Relaxed structures: amorphous SiO2/HfO2 with an oxide layer of 75% Pr and 25% Be

Each slab has the added oxide between SiO2 below and HfO2 above. Learned potentials melted, quenched and relaxed it. DFT then relaxed only its middle, for up to 12 steps.

A slab (Be2Hf24O107Pr6Si24), relaxed in r2SCAN:
163
Lattice="10.5 0 0 0 10.5 0 0 0 29" pbc="T T F"
O 2.688 8.373 5.273
O 5.634 8.903 5.313
O 8.114 7.74 5.37
O 8.917 5.226 5.605
O 0.233 7.231 5.595
O 9.83 2.774 5.818
O 2.514 5.866 5.943
O 7.098 3.295 6.022
Si 9.237 6.753 6.033
Si 4.132 8.754 5.975
O 1.936 1.716 6.093
Si 1.753 7.309 6.12
Si 7.04 8.724 6.117
O 4.581 2.198 6.283
Si 8.638 3.799 6.319
O 4.945 4.82 6.264
O 7.721 10.191 6.336
Si 0.407 1.832 6.645
O 3.812 10.216 6.583
O 10.269 0.332 6.689
Si 5.612 3.394 6.687
Si 3.354 1.25 6.794
Si 3.883 5.871 6.838
O 4.424 7.41 6.863
Si 8.854 0.055 7.449
O 6.888 8.104 7.639
O 9.16 6.843 7.656
O 1.863 7.658 7.74
O 8.757 3.938 7.946
O 0.353 2.418 8.183
O 8.46 1.379 8.299
O 5.71 3.415 8.291
O 3.043 1.366 8.363
O 3.432 5.638 8.393
Si 8.254 7.881 8.511
O 9.001 9.326 8.493
Si 9.342 2.672 8.777
Si 2.546 6.866 9.018
Si 5.442 3.876 9.828
O 3.662 7.702 9.829
O 4.602 0.056 9.853
Si 3.597 1.348 9.889
O 7.993 7.159 9.902
O 4.333 2.776 10.309
O 9.587 2.982 10.307
O 5.15 5.44 10.262
O 1.639 6.341 10.266
O 6.832 3.628 10.647
O 7.022 10.272 10.618
Si 4.639 6.89 10.881
Si 5.497 9.761 10.944
O 2.433 1.153 10.989
O 5.714 8.127 10.997
O 9.454 0.608 11.4
Si 8.568 6.986 11.383
O 10.02 6.395 11.482
Si 9.672 2.226 11.728
Si 8.156 10.159 11.741
Si 1.104 6.603 11.817
O 8.621 8.543 11.965
Si 7.303 4.131 12.117
O 7.675 5.8 12.155
O 4.019 6.605 12.34
O 4.956 10.219 12.384
O 0.59 2.326 12.476
O 8.486 3.055 12.514
O 1.361 8.026 12.532
Si 2.032 1.474 12.566
O 1.416 5.46 12.967
O 7.783 0.14 13.188
O 3.197 2.383 13.239
O 6.145 4.025 13.23
O 1.732 0.11 13.38
Pr 3.492 8.857 13.67
Pr 5.929 1.45 13.833
Pr 3.635 4.594 13.774
Pr 10.148 9.311 13.892
O 9.619 7.08 14.423
Pr 7.335 6.25 14.73
Hf 0.244 5.45 14.775
O 5.447 7.938 14.761
O 9.272 4.282 14.925
O 4.282 0.167 15.095
O 7.676 1.991 15.345
O 1.878 4.368 15.448
O 8.299 9.499 15.421
O 4.976 2.787 15.602
O 4.879 5.5 15.654
O 2.781 7.857 15.949
O 0.118 0.061 15.981
Be 8.37 3.405 15.972
Hf 3.716 1.48 16.376
Hf 8.669 0.727 16.48
O 7.445 4.654 16.533
Hf 4.82 7.34 16.489
Be 7.621 8.868 16.619
O 0.359 6.06 16.831
O 7.106 7.438 16.796
O 1.75 1.828 16.943
Hf 5.629 4.115 17.078
Si 0.95 0.481 17.323
O 8.944 2.643 17.309
Hf 1.698 4.277 17.458
O 3.547 3.433 17.61
Hf 1.492 7.673 17.572
O 2.026 9.812 17.778
O 7.759 9.955 17.769
O 2.603 6.061 17.995
O 4.449 0.79 18.074
O 5.386 5.836 18.202
O 4.592 8.306 18.321
O 10.29 0.654 18.435
O 10.226 8.259 18.393
Pr 8.537 6.32 18.491
O 5.874 3.052 18.757
O 0.427 3.753 18.838
Hf 3.59 9.806 19.243
Hf 9.22 2.798 19.306
Hf 4.112 2.66 19.427
Hf 3.96 6.362 19.444
Hf 8.991 9.683 19.385
O 8.2 4.414 19.766
O 2.606 8.003 19.791
O 8.238 1.04 19.915
O 2.84 1.072 19.936
O 3.221 4.495 19.906
O 7.939 8.068 19.872
O 4.078 2.769 21.508
O 9.329 2.761 21.51
O 4.084 6.261 21.508
O 9.333 6.264 21.508
O 4.083 9.759 21.511
O 9.332 9.761 21.51
O 1.553 2.762 21.705
O 6.803 2.763 21.704
O 1.559 6.264 21.7
O 6.808 6.264 21.707
O 1.556 9.763 21.706
O 6.806 9.762 21.702
Hf 2.669 1.013 21.994
Hf 7.92 1.013 21.994
Hf 2.672 4.514 21.992
Hf 7.92 4.513 21.994
Hf 2.675 8.014 21.994
Hf 7.925 8.013 21.995
Hf 0.083 2.761 23.094
Hf 5.332 2.763 23.092
Hf 0.09 6.263 23.089
Hf 5.337 6.263 23.094
Hf 0.087 9.76 23.094
Hf 5.34 9.761 23.092
O 1.233 1.012 23.521
O 4.043 1.018 23.463
O 6.483 1.011 23.517
O 9.292 1.014 23.467
O 1.233 4.513 23.515
O 4.04 4.516 23.468
O 6.482 4.511 23.518
O 9.293 4.516 23.465
O 1.24 8.011 23.517
O 4.048 8.012 23.468
O 6.489 8.014 23.519
O 9.299 8.014 23.468

A slab (Be2Hf24O107Pr6Si24), relaxed in r2SCAN:
163
Lattice="10.5 0 0 0 10.5 0 0 0 29" pbc="T T F"
O 8.064 9.692 5.412
O 6.904 7.275 5.653
O 8.141 2.042 5.853
O 1.685 6.778 5.923
O 9.667 7.594 5.927
O 1.143 9.414 5.917
O 4.306 6.373 6.049
Si 8.178 8.204 6.117
O 1.596 1.596 6.231
O 2.412 4.269 6.291
Si 8.206 0.493 6.407
Si 0.683 7.931 6.451
O 10.346 3.455 6.606
Si 2.838 5.842 6.577
Si 5.647 7.048 6.705
Si 0.858 0.258 6.799
O 9.749 0.4 6.921
Si 1.409 3.101 6.864
Si 8.802 3.103 6.93
O 8.108 4.556 7.105
O 5.395 8.51 7.435
O 6.993 0.261 7.502
O 7.948 8.412 7.738
O 6.148 6.028 7.853
O 0.767 7.976 8.081
O 2.857 6.079 8.171
Si 6.639 9.309 8.17
O 8.52 2.298 8.326
O 1.36 10.481 8.322
Si 7.375 5.182 8.422
O 1.627 2.932 8.451
Si 0.899 9.18 9.172
O 8.447 6.018 9.319
O 6.852 3.969 9.356
Si 2.993 6.977 9.535
Si 7.696 2.642 9.739
O 4.491 7.448 9.737
O 6.251 9.326 9.738
O 2.253 8.554 9.896
Si 1.968 3.083 10.027
O 10.34 9.228 10.279
O 0.801 4.104 10.535
O 1.589 1.565 10.591
O 6.633 1.727 10.588
O 3.342 3.511 10.694
O 8.943 2.812 10.797
O 2.333 6.217 10.757
Si 5.252 8.513 10.769
Si 8.719 6.424 10.862
O 8.317 8.002 11.07
O 8.764 0.252 11.26
O 10.255 6.305 11.326
Be 2.655 9.212 11.282
Si 9.236 9.243 11.436
Si 1.105 5.394 11.456
O 4.082 9.331 11.546
O 7.723 5.63 11.848
O 5.822 7.454 11.814
Si 9.082 1.691 11.942
Si 1.511 1.237 12.144
Si 6.412 1.268 12.191
O 1.635 10.053 12.175
O 6.261 10.211 12.44
O 0.004 1.621 12.715
Si 6.632 6.446 12.761
O 1.599 5.01 12.918
O 9.854 9.073 12.945
O 7.853 1.83 12.97
Pr 3.811 3.877 13.001
O 5.398 2.159 13.079
O 2.49 1.868 13.193
O 5.672 5.388 13.518
O 1.744 7.8 13.459
Si 0.935 9.139 13.476
O 7.275 7.278 13.972
Pr 4.553 9.784 14.274
O 1.072 10.087 14.745
Pr 1.241 6.06 15.116
Pr 8.23 9.3 15.093
O 6.37 0.111 15.2
Pr 1.051 2.056 15.236
Pr 6.892 2.421 15.238
O 2.597 3.985 15.303
O 10.377 4.175 15.263
O 4.731 7.65 15.502
Hf 6.293 6.105 15.578
O 3.505 0.857 15.745
O 9.075 1.251 15.786
O 7.729 4.603 15.844
O 4.995 4.341 15.886
O 10.358 8.097 15.897
Be 1 9.21 16.19
O 7.708 7.359 16.429
Si 3.552 4.241 16.617
O 2.388 8.695 16.936
Hf 9.39 4.299 16.989
O 5.882 2.119 17.295
O 2.948 5.656 17.316
O 0.246 5.958 17.353
O 0.501 10.163 17.358
Hf 4.322 0.917 17.501
O 0.407 2.564 17.453
O 5.574 6.252 17.506
Hf 4.221 7.784 17.537
O 8.387 9.604 17.477
O 5.218 9.569 17.602
O 3.264 3.044 17.741
Hf 9.25 7.542 17.683
Hf 9.402 0.916 17.803
O 8.417 2.84 17.986
O 8.505 5.634 18.305
O 2.799 0.674 18.834
Hf 1.553 6.168 18.922
Hf 1.663 9.477 18.882
Hf 1.632 2.444 19.018
Hf 6.859 9.562 19.004
Hf 6.766 2.458 19.067
Hf 6.758 6.174 19.099
O 2.86 7.738 19.163
O 7.996 0.761 19.295
O 0.292 7.819 19.297
O 7.996 7.895 19.286
O 0.32 0.888 19.514
O 5.491 0.855 19.519
O 0.875 4.317 19.474
O 5.927 4.299 19.515
O 5.505 7.851 19.494
O 1.532 2.578 21.145
O 1.537 6.073 21.145
O 1.532 9.571 21.145
O 6.788 2.574 21.154
O 6.787 6.068 21.15
O 6.782 9.577 21.152
O 4.258 2.574 21.339
O 9.508 2.578 21.35
O 4.26 6.074 21.347
O 9.509 6.077 21.342
O 4.256 9.576 21.347
O 9.502 9.574 21.337
Hf 0.118 0.824 21.625
Hf 5.373 0.826 21.637
Hf 0.123 4.328 21.631
Hf 5.375 4.323 21.633
Hf 0.122 7.827 21.627
Hf 5.37 7.825 21.633
Hf 2.784 2.573 22.729
Hf 8.036 2.575 22.74
Hf 2.784 6.073 22.733
Hf 8.038 6.074 22.735
Hf 2.781 9.573 22.732
Hf 8.036 9.573 22.734
O 1.485 0.824 23.098
O 6.738 0.828 23.113
O 1.487 4.329 23.108
O 6.739 4.324 23.111
O 1.489 7.826 23.102
O 6.741 7.823 23.104
O 3.927 0.828 23.157
O 9.18 0.82 23.153
O 3.929 4.319 23.152
O 9.182 4.329 23.158
O 3.93 7.823 23.158
O 9.183 7.826 23.155

A slab (Be2Hf24O107Pr6Si24), relaxed in r2SCAN:
163
Lattice="10.5 0 0 0 10.5 0 0 0 29" pbc="T T F"
O 3.106 8.949 5.12
O 0.48 10.253 5.149
O 5.95 8.423 5.271
O 4.925 0.256 5.601
O 8.492 9.428 5.708
O 8.967 1.576 5.849
Si 4.584 9.181 5.798
Si 1.683 9.349 5.843
O 7.892 6.78 5.946
Si 9.61 0.079 6.027
Si 7.364 8.308 6.115
O 0.907 7.991 6.236
O 6.48 2.259 6.364
O 8.209 4.13 6.54
O 10.202 5.732 6.659
Si 5.309 1.259 6.805
Si 8.014 2.541 6.771
Si 8.597 5.654 6.89
O 3.987 2.076 7.173
O 2.145 10.183 7.155
Si 0.682 6.831 7.315
O 4.511 8.769 7.392
O 10.131 0.107 7.585
O 2.105 6.207 7.686
O 7.072 8.589 7.699
Si 1.116 0.447 8.148
O 5.833 0.377 8.067
O 1.533 2.036 8.133
O 8.243 2.182 8.343
Si 5.747 9.278 8.337
Si 3.064 2.583 8.371
O 3.358 4.165 8.439
O 8.265 6.064 8.44
O 0.012 7.313 8.719
Si 2.675 5.5 9.006
Si 9.09 7.035 9.47
O 1.49 10.399 9.6
O 3.447 1.783 9.774
O 3.88 6.279 9.806
Si 8.136 1.919 9.911
O 8.592 8.516 9.861
O 5.584 9.107 9.937
O 1.501 5.296 10.123
O 6.947 2.962 10.3
O 7.779 0.416 10.439
O 9.662 2.105 10.507
Si 2.567 0.658 10.564
O 9.045 6.198 10.841
Si 8.517 9.593 11.064
O 3.435 9.976 11.216
Si 4.359 6.187 11.362
Si 4.902 9.281 11.422
O 10.107 10.128 11.442
O 1.581 1.397 11.628
O 5.479 4.982 11.565
Si 1.349 6.012 11.597
O 1.013 7.565 11.568
Si 10.45 1.273 11.666
Si 6.556 3.693 11.697
O 4.761 7.692 11.872
O 8.037 4.165 12.191
O 2.94 5.771 12.21
Be 0.507 8.825 12.243
Si 9.038 5.443 12.26
O 8.029 8.974 12.422
O 0.186 5.186 12.458
O 5.562 10.283 12.534
O 5.933 2.524 12.614
O 9.996 1.815 13.085
Si 6.018 1.106 13.486
O 8.382 6.243 13.494
O 0.542 9.122 13.708
O 7.492 0.866 14.112
O 5.683 6.279 14.442
Pr 8.652 9.303 14.644
Hf 0.459 2.415 14.715
Pr 3.43 5.556 14.726
Si 7.247 5.873 14.701
O 5.066 1.398 14.755
O 1.732 0.941 15.007
O 2.942 7.73 15.079
O 1.625 3.915 15.165
O 7.444 4.412 15.319
Hf 1.781 9.374 15.291
O 7.735 7.156 15.648
O 9.726 2.626 16.161
Pr 7.246 2.216 16.298
Pr 5.309 8.296 16.259
O 0.077 9.441 16.312
Pr 3.442 1.987 16.353
O 4.219 4.233 16.41
O 7.19 9.842 16.474
O 3.387 9.847 16.613
Be 7.995 6.824 17.122
Pr 0.217 4.548 17.496
O 5.262 1.462 17.745
O 9.058 6.063 17.86
O 4.727 6.699 17.85
O 1.961 6.044 17.957
O 8.804 0.801 18.071
O 1.777 0.874 18.092
O 7.112 7.617 18.059
Hf 3.743 4.964 18.243
Hf 0.058 10.136 18.215
O 2.306 3.397 18.263
O 5.307 9.325 18.481
Hf 7.357 9.717 18.564
O 1.539 8.855 18.702
Hf 3.371 9.918 18.692
O 7.326 2.988 18.803
O 9.258 8.841 18.922
O 10.415 3.218 19.396
O 4.695 3.787 19.476
Hf 5.554 2.125 19.577
Hf 8.799 2.049 19.689
Hf 1.674 2.139 19.67
Hf 8.594 7.035 19.686
Hf 1.896 7.125 19.693
Hf 5.457 7.468 19.697
O 3.564 0.979 20.044
O 3.575 8.441 20.021
O 0.094 0.733 20.108
O 7.122 0.738 20.132
O 0.058 6.272 20.146
O 3.507 5.944 20.16
O 6.962 5.957 20.19
O 7.083 8.561 20.266
O 1.806 1.932 21.803
O 5.307 1.932 21.806
O 8.807 1.933 21.806
O 1.808 7.184 21.812
O 5.307 7.18 21.809
O 8.811 7.184 21.809
O 1.811 4.657 22.001
O 5.31 4.653 22.003
O 8.81 4.657 22.006
O 1.81 9.905 22.004
O 5.311 9.903 22
O 8.809 9.905 22.003
Hf 0.059 0.52 22.287
Hf 3.561 0.518 22.286
Hf 7.061 0.52 22.289
Hf 0.06 5.772 22.294
Hf 3.561 5.771 22.291
Hf 7.06 5.769 22.291
Hf 1.81 3.182 23.389
Hf 5.309 3.181 23.392
Hf 8.81 3.182 23.392
Hf 1.809 8.434 23.396
Hf 5.309 8.432 23.393
Hf 8.809 8.433 23.393
O 0.059 1.887 23.759
O 3.559 1.886 23.757
O 7.06 1.886 23.763
O 0.062 4.327 23.816
O 3.559 4.328 23.816
O 7.058 4.327 23.818
O 0.059 7.138 23.767
O 3.561 7.137 23.765
O 7.06 7.137 23.762
O 0.059 9.581 23.816
O 3.561 9.579 23.817
O 7.058 9.578 23.817

A slab (Be2Hf24O107Pr6Si24), relaxed in r2SCAN:
163
Lattice="10.5 0 0 0 10.5 0 0 0 29" pbc="T T F"
O 5.563 3.87 5.283
O 8.309 4.967 5.297
O 2.836 3.386 5.517
O 0.028 6.51 5.556
O 0.514 9.245 5.672
O 0.252 3.848 5.78
O 1.137 1.319 5.975
Si 7.028 4.199 5.985
Si 9.777 5.136 6.019
O 6.629 0.207 6.177
O 9.182 0.542 6.196
O 7.637 2.713 6.193
Si 4.324 3.213 6.159
O 4.456 1.588 6.288
Si 1.472 2.885 6.253
O 4.326 9.26 6.336
Si 0.607 7.782 6.387
Si 0.201 0.11 6.508
Si 5.103 0.162 6.729
Si 7.81 1.194 6.693
O 2.194 7.564 6.705
O 6.644 5.121 7.28
Si 3.623 8.075 7.276
O 4.559 6.758 7.489
O 4.365 4.037 7.582
O 9.522 5.233 7.606
O 10.154 7.907 7.71
O 1.792 2.909 7.845
Si 5.218 5.362 8.048
O 0.399 10.289 8.129
O 5.194 0.178 8.337
O 7.838 1.337 8.295
O 3.38 8.829 8.701
Si 10.381 8.952 8.942
Si 9.384 4.685 9.122
Si 1.565 3.159 9.419
O 8.028 3.805 9.352
Si 4.608 9.62 9.398
O 0.036 3.637 9.523
O 5.353 5.379 9.62
Si 7.79 2.218 9.693
O 9.129 9.358 9.914
O 1.884 1.708 10.042
O 0.807 8.046 9.95
O 5.668 8.601 10.039
O 9.518 5.981 10.092
O 2.405 4.264 10.268
O 4.031 0.019 10.537
O 6.378 2.105 10.55
O 8.948 1.748 10.725
Si 0.055 6.939 10.907
Si 2.924 1.016 11.047
Si 5.23 5.591 11.191
Si 8.905 9.183 11.541
O 3.885 2.199 11.642
Si 5.966 8.335 11.641
O 3.737 5.959 11.71
O 1.132 6.085 11.712
O 6.236 6.719 11.712
Si 5.435 2.589 11.79
Si 2.36 5.008 11.753
O 7.366 9.071 11.937
O 2.048 0.079 12.022
O 5.588 4.208 11.964
O 9.687 7.817 11.972
Si 9.402 1.544 12.278
O 9.437 10.421 12.434
O 4.822 8.83 12.605
O 0.365 2.009 12.759
Be 1.499 1.014 13.073
O 2.378 4.195 13.101
O 8.386 2.426 13.199
O 5.813 2.101 13.315
Pr 2.942 8.95 13.761
Si 7.148 2.589 14.239
O 2.356 1.028 14.311
Pr 4.522 5.266 14.488
O 2.628 6.756 14.607
O 6.887 4.062 14.841
O 6.054 6.796 14.793
Pr 1.015 2.839 15.029
O 10.187 7.746 15.299
O 7.097 1.487 15.403
Pr 8.096 6.395 15.373
Pr 4.47 1.343 15.54
O 3.672 9.649 15.71
O 9.898 1.232 15.824
O 3.273 3.589 15.764
O 10.366 4.852 15.754
Hf 1.119 6.537 15.819
Be 8.434 1.423 16.34
Pr 10.178 9.546 16.979
O 1.695 7.98 17.184
O 8.081 8.008 17.256
O 8.397 2.829 17.418
O 1.72 0.199 17.503
O 8.105 0.238 17.468
O 5.021 2.763 17.499
O 1.324 2.942 17.498
O 4.954 5.288 17.494
O 5.043 0.158 17.566
O 8.308 5.36 17.556
O 1.529 5.454 17.597
O 5.005 8.094 17.606
Hf 3.268 9.31 17.727
Hf 3.212 3.999 17.807
Hf 6.657 3.995 17.948
Hf 10.117 4.103 17.86
Hf 6.633 9.244 17.987
Hf 1.385 1.429 19.04
O 10.187 7.822 18.952
Hf 4.942 1.433 19.139
Hf 8.475 1.425 19.121
Hf 4.913 6.672 19.073
Hf 1.446 6.825 19.113
Hf 8.455 6.797 19.053
O 3.175 2.557 19.222
O 10.134 2.644 19.291
O 3.162 7.857 19.288
O 10.164 0.137 19.435
O 6.716 2.597 19.377
O 3.281 0.039 19.521
O 3.237 5.305 19.514
O 6.641 5.286 19.519
O 10.155 5.33 19.49
O 6.727 7.842 19.453
O 6.686 0.047 19.586
O 1.436 1.206 21.19
O 4.941 1.204 21.189
O 8.439 1.208 21.191
O 1.445 6.457 21.204
O 4.944 6.456 21.204
O 8.446 6.461 21.21
O 1.44 3.93 21.395
O 4.943 3.929 21.392
O 8.442 3.933 21.398
O 1.444 9.177 21.387
O 4.942 9.175 21.388
O 8.443 9.18 21.396
Hf 3.192 5.045 21.684
Hf 6.692 5.047 21.689
Hf 10.193 5.048 21.691
Hf 3.193 10.293 21.67
Hf 6.691 10.293 21.674
Hf 10.194 10.295 21.672
Hf 1.439 2.455 22.778
Hf 4.94 2.455 22.777
Hf 8.439 2.455 22.779
Hf 1.446 7.71 22.785
Hf 4.943 7.709 22.786
Hf 8.445 7.712 22.792
O 3.19 1.162 23.142
O 6.689 1.16 23.146
O 10.188 1.16 23.147
O 3.19 3.603 23.207
O 6.689 3.602 23.211
O 10.19 3.602 23.213
O 3.196 6.413 23.159
O 6.693 6.414 23.164
O 10.2 6.414 23.167
O 3.194 8.858 23.206
O 6.691 8.857 23.207
O 10.197 8.858 23.206

A slab (Be2Hf24O107Pr6Si24), relaxed in r2SCAN:
163
Lattice="10.5 0 0 0 10.5 0 0 0 29" pbc="T T F"
O 8.124 0.929 5.288
O 7.974 6.078 5.432
O 9.106 3.44 5.489
O 7.489 8.835 5.505
O 5.513 0.102 5.601
O 0.269 1.223 5.56
Si 9.298 1.867 5.926
Si 7.098 10.354 5.95
O 2.879 0.58 6.1
O 4.642 2.486 6.193
Si 8.251 4.642 6.211
O 5.643 7.14 6.225
Si 7.268 7.373 6.186
O 6.774 4.021 6.41
O 4.247 4.987 6.447
O 1.047 9.253 6.365
Si 1.318 0.357 6.481
Si 4.408 0.924 6.485
O 2.831 7.26 6.544
Si 5.257 3.793 6.879
Si 4.265 6.544 6.868
Si 1.547 7.996 7.271
O 9.171 1.807 7.546
O 7.22 0.104 7.562
O 9.016 5.047 7.6
O 0.276 7.023 7.554
O 8.074 7.434 7.619
O 1.049 0.831 8.018
O 4.71 0.629 8.075
Si 9.333 6.546 8.174
O 5.75 8.758 8.378
O 5.366 3.629 8.492
O 4.401 6.579 8.49
Si 6.03 10.327 8.616
Si 10.263 1.562 8.699
O 2.059 8.61 8.679
O 2.837 3.448 9.052
O 0.239 2.963 9.315
Si 5.18 7.621 9.42
Si 4.322 3.72 9.703
O 9.565 6.554 9.76
O 9.678 0.598 9.869
Si 1.592 3.271 10.13
O 6.36 0.121 10.164
Si 2.475 8.556 10.219
O 6.266 6.812 10.323
O 4.051 8.257 10.409
O 4.355 5.077 10.628
O 4.804 2.529 10.686
O 1.499 7.435 10.854
Si 10.382 7.25 10.972
O 2.262 9.968 10.957
O 1.921 2.043 11.136
O 1.292 4.551 11.062
O 9.769 8.731 11.079
Si 9.594 10.309 11.27
Si 5.664 5.7 11.437
O 6.571 4.325 11.641
Si 6.627 0.136 11.764
Si 1.808 0.666 11.938
O 8.212 0.018 12.031
Si 5.619 3.002 12.02
O 0.221 0.359 12.316
O 10.217 6.313 12.273
O 6.328 1.581 12.474
Si 0.611 4.941 12.49
O 5.922 9.425 12.585
O 5.464 6.659 12.728
Be 6.502 7.883 12.856
O 10.064 3.806 13.01
O 4.64 3.542 13.104
O 2.504 0.622 13.365
O 1.668 5.256 13.651
O 7.619 7.592 13.791
Pr 4.003 9.588 14.325
Si 10 3.22 14.549
O 9.025 1.929 14.657
Pr 3.285 3.61 14.801
O 0.984 2.612 14.886
Pr 0.436 0.338 15.061
O 4.729 1.129 15.207
Pr 7.198 0.72 15.344
Pr 0.575 6.32 15.541
Pr 6.613 6.663 15.472
O 9.512 4.41 15.574
O 2.084 9.155 15.64
O 5.663 8.954 15.768
O 9 9.76 15.797
O 5.318 4.643 15.853
O 2.226 5.104 16.23
Be 4.043 1.271 16.524
O 3.526 2.575 17.156
O 7.363 2.699 17.343
O 0.277 7.995 17.43
O 0.446 0.087 17.527
O 3.865 0.077 17.511
O 7.41 5.325 17.502
O 7.367 7.957 17.513
O 7.191 0.038 17.607
O 0.312 2.829 17.63
O 3.825 7.98 17.599
Hf 5.681 4.086 17.714
O 0.175 5.367 17.688
Hf 9.072 3.949 17.819
Hf 2.071 9.145 17.771
Hf 9.061 9.246 17.773
Hf 5.568 9.119 17.87
Hf 1.987 4.081 17.957
O 3.876 4.984 18.13
Hf 0.319 1.397 19.108
Hf 7.264 1.409 19.099
O 5.473 2.464 19.081
Hf 3.753 1.36 19.179
Hf 3.814 6.634 19.183
Hf 7.371 6.592 19.162
Hf 0.264 6.689 19.197
O 9.002 2.503 19.306
O 2.022 7.748 19.292
O 5.606 7.706 19.346
O 2.105 2.501 19.399
O 9.071 7.797 19.362
O 2.11 10.433 19.516
O 9.083 10.492 19.462
O 5.816 5.183 19.577
O 9.025 5.19 19.574
O 1.919 5.256 19.627
O 5.518 10.444 19.575
O 0.318 1.101 21.249
O 3.818 1.108 21.245
O 7.318 1.108 21.247
O 3.819 6.359 21.25
O 0.322 6.351 21.252
O 7.318 6.36 21.253
O 0.32 3.825 21.443
O 3.819 3.833 21.446
O 7.322 3.834 21.44
O 0.319 9.075 21.434
O 3.82 9.081 21.447
O 7.318 9.082 21.446
Hf 2.069 4.946 21.735
Hf 9.072 4.948 21.734
Hf 5.57 4.95 21.731
Hf 2.068 10.195 21.727
Hf 5.568 10.198 21.733
Hf 9.07 10.197 21.728
Hf 0.318 2.357 22.834
Hf 3.818 2.36 22.831
Hf 7.319 2.364 22.83
Hf 0.319 7.612 22.832
Hf 3.818 7.61 22.836
Hf 7.318 7.613 22.837
O 2.067 1.065 23.199
O 5.566 1.07 23.202
O 9.068 1.067 23.201
O 2.071 6.317 23.206
O 5.567 6.319 23.205
O 9.069 6.319 23.205
O 2.067 3.507 23.263
O 5.571 3.51 23.255
O 9.069 3.509 23.26
O 2.064 8.759 23.258
O 5.569 8.761 23.264
O 9.072 8.762 23.256

A slab (Be2Hf24O107Pr6Si24), relaxed in r2SCAN:
163
Lattice="10.5 0 0 0 10.5 0 0 0 29" pbc="T T F"
O 4.651 5.591 5.326
O 7.371 4.934 5.354
O 6.246 7.569 5.54
O 1.428 1.684 5.601
O 9.384 2.866 5.595
O 2.756 3.813 5.562
Si 6.162 5.963 5.843
O 9.777 0.232 5.865
O 4.251 1.66 6.027
Si 3.29 5.213 6.144
Si 10.389 1.69 6.169
Si 2.782 2.344 6.25
O 6.855 2.518 6.205
Si 8.045 3.649 6.182
O 2.093 6.323 6.157
O 6.211 10.37 6.166
O 8.3 8.687 6.314
O 0.492 8.458 6.504
Si 6.706 8.83 6.486
Si 5.757 1.38 6.641
Si 9.676 9.382 6.749
Si 1.117 7.121 7.195
O 6.214 5.723 7.448
O 8.59 4.231 7.622
O 3.717 4.89 7.674
O 10.267 6.33 7.681
O 10.495 1.789 7.801
O 2.528 2.356 7.868
O 6.161 8.542 7.983
O 5.701 1.542 8.254
O 9.468 9.701 8.32
Si 9.78 4.975 8.447
O 0.676 4.146 8.486
Si 5.046 5.304 8.48
O 2.06 7.514 8.466
Si 1.121 2.605 8.642
O 5.305 3.987 9.38
O 4.938 6.684 9.396
Si 6.198 7.767 9.405
Si 5.473 2.386 9.589
Si 2.398 8.436 9.729
O 7.439 6.81 9.794
O 1.168 9.476 9.785
O 3.662 9.475 9.839
Si 10.062 9.493 9.802
O 9.467 5.376 9.965
O 0.834 2.227 10.225
O 4.209 1.688 10.357
O 6.374 9 10.428
O 6.789 2.213 10.452
O 9.595 8.098 10.469
Si 8.794 6.675 10.668
O 9.815 0.179 10.867
Si 3.828 0.199 10.959
O 2.348 7.414 10.956
Si 10.297 1.673 11.396
O 8.938 2.525 11.707
O 2.536 0.391 11.843
Si 7.393 1.99 11.936
Si 6.443 9.677 11.889
O 4.977 10.33 12.045
O 7.513 0.354 12.123
O 2.708 4.838 12.186
Si 2.456 6.399 12.235
O 8.77 6.399 12.239
O 0.382 1.422 12.892
O 3.822 7.029 12.93
O 6.759 8.5 12.928
O 1.1 6.944 13.044
Pr 1.178 9.609 12.979
O 6.453 2.61 13.071
Pr 4.08 3.22 13.335
Hf 9.808 6.382 13.963
Si 3.935 7.722 14.348
O 3.201 9.172 14.323
O 10.476 4.683 14.517
Si 6.943 8.485 14.543
O 8.306 7.638 14.893
O 5.476 7.756 14.979
Pr 0.227 2.32 15.121
O 2.231 3.51 15.061
O 4.736 4.239 15.144
O 7.048 9.934 15.182
O 0.894 10.207 15.2
O 3.969 1.282 15.338
O 3.249 6.878 15.562
O 0.366 7.053 15.589
Hf 1.594 5.42 15.875
Hf 2.865 10.208 16.103
Pr 6.756 1.456 16.244
O 8.726 2.836 16.215
Be 5.141 4.805 16.51
Be 4.536 7.413 16.533
Hf 3.444 2.826 16.654
Pr 9.866 8.877 16.66
O 1.926 1.385 16.962
O 4.292 8.934 17.052
O 0.496 4.237 17.171
O 2.927 4.712 17.225
O 5.176 6.196 17.247
O 5.32 3.447 17.32
O 8.5 0.126 17.432
O 8.377 5.641 17.721
O 1.574 9.499 17.826
O 5 0.872 17.913
Hf 9.128 3.808 17.935
O 1.595 6.561 18.257
O 7.651 2.55 18.731
O 10.301 2.198 18.821
O 2.718 2.744 18.922
Hf 1.676 4.619 18.932
O 9.853 7.928 18.89
Hf 4.987 9.636 18.933
Hf 1.536 1.053 19.009
O 6.508 7.874 19.106
Hf 8.659 0.856 19.23
Hf 5.01 6.412 19.252
Hf 8.278 6.765 19.286
Hf 1.563 8.148 19.308
Pr 5.403 2.718 19.469
O 3.669 7.958 19.451
O 10.242 4.952 19.72
O 6.76 0.041 19.786
O 3.507 5.102 19.822
O 6.646 5.218 19.812
O 10.456 10.368 19.815
O 3.23 10.472 19.771
O 1.558 1.258 21.415
O 5.053 1.256 21.409
O 8.562 1.259 21.407
O 1.559 6.506 21.412
O 5.056 6.507 21.411
O 8.559 6.51 21.409
O 1.557 3.984 21.605
O 5.054 3.985 21.6
O 8.556 3.987 21.602
O 1.559 9.233 21.603
O 5.055 9.235 21.607
O 8.558 9.239 21.603
Hf 3.305 5.105 21.896
Hf 6.805 5.104 21.895
Hf 10.306 5.104 21.895
Hf 3.306 10.353 21.9
Hf 6.806 10.352 21.894
Hf 10.31 10.355 21.896
Hf 1.556 2.52 22.997
Hf 5.054 2.519 22.99
Hf 8.556 2.518 22.99
Hf 1.557 7.769 22.994
Hf 5.056 7.768 22.995
Hf 8.557 7.771 22.991
O 3.307 1.23 23.369
O 6.807 1.229 23.36
O 10.306 1.229 23.366
O 3.306 3.671 23.422
O 6.803 3.668 23.416
O 10.304 3.67 23.42
O 3.306 6.479 23.367
O 6.808 6.479 23.363
O 10.307 6.481 23.363
O 3.305 8.92 23.427
O 6.807 8.92 23.42
O 10.307 8.922 23.421
